Relaxed point defects in CrSi (P4/nmm)

Each is one defect in a periodic cell, named by the atoms that it adds and removes. Nearby atoms may have rearranged, and its site needn't be the most stable one. Unless it was free, the lattice is the bulk crystal's, which may come from another functional.

Sn in place of one Si atom (Cr32Si31Sn), relaxed in r2SCAN:
64
Lattice="6.014 6.014 -5.1161 6.014 -6.014 -5.1161 -6.014 -6.014 -5.1161" pbc="T T T"
Si 3.751 -5.262 -12.098
Si 3.737 -2.233 -12.108
Si 6.766 -2.247 -12.098
Cr 2.248 -6.766 -10.945
Cr 2.248 -3.758 -10.945
Cr 5.192 -3.688 -10.902
Cr 0.752 0.752 -9.57
Cr 0.752 -8.264 -9.524
Cr 0.752 -5.262 -9.522
Cr 3.746 -5.262 -9.514
Cr 0.752 -2.26 -9.524
Cr 3.771 -2.267 -9.527
Cr 6.766 -2.242 -9.514
Cr 3.764 0.752 -9.524
Cr 6.766 0.752 -9.522
Cr 9.768 0.752 -9.524
Si -0.81 -9.715 -8.402
Si -0.747 -6.762 -8.359
Si 2.251 -6.762 -8.359
Si -0.747 -3.763 -8.359
Si 2.251 -3.763 -8.359
Si 5.269 -3.765 -8.352
Si -0.81 -0.81 -8.402
Si 2.313 -0.81 -8.402
Si 5.266 -0.747 -8.359
Si 8.265 -0.747 -8.359
Si -2.252 -5.262 -6.99
Si 0.752 -5.262 -6.986
Si 3.755 -5.262 -6.99
Si -2.277 -2.277 -6.992
Si 0.752 -2.263 -6.982
Si 3.781 -2.277 -6.992
Si 6.766 -2.252 -6.99
Sn 0.752 0.752 -6.978
Si 3.767 0.752 -6.982
Si 6.766 0.752 -6.986
Si 3.781 3.781 -6.992
Si 6.766 3.755 -6.99
Cr -3.762 -6.762 -5.833
Cr -0.752 -6.759 -5.828
Cr 2.256 -6.759 -5.828
Cr -3.762 -3.762 -5.833
Cr -0.752 -3.766 -5.828
Cr 2.256 -3.766 -5.828
Cr 5.266 -3.762 -5.833
Cr -0.822 -0.822 -5.786
Cr 2.326 -0.822 -5.786
Cr 5.269 -0.752 -5.828
Cr 2.326 2.326 -5.786
Cr 5.269 2.256 -5.828
Cr 0.752 -2.268 -4.398
Cr -2.243 -2.243 -4.411
Cr 3.747 -2.243 -4.411
Cr 0.752 0.752 -4.356
Cr 3.772 0.752 -4.398
Cr 3.747 3.747 -4.411
Si -3.701 -3.701 -3.286
Si -0.748 -3.763 -3.243
Si 2.251 -3.763 -3.243
Si -0.745 -0.745 -3.236
Si 2.249 -0.745 -3.236
Si 2.249 2.249 -3.236
Si 0.752 0.752 -1.881
Cr -0.748 -0.748 -0.717
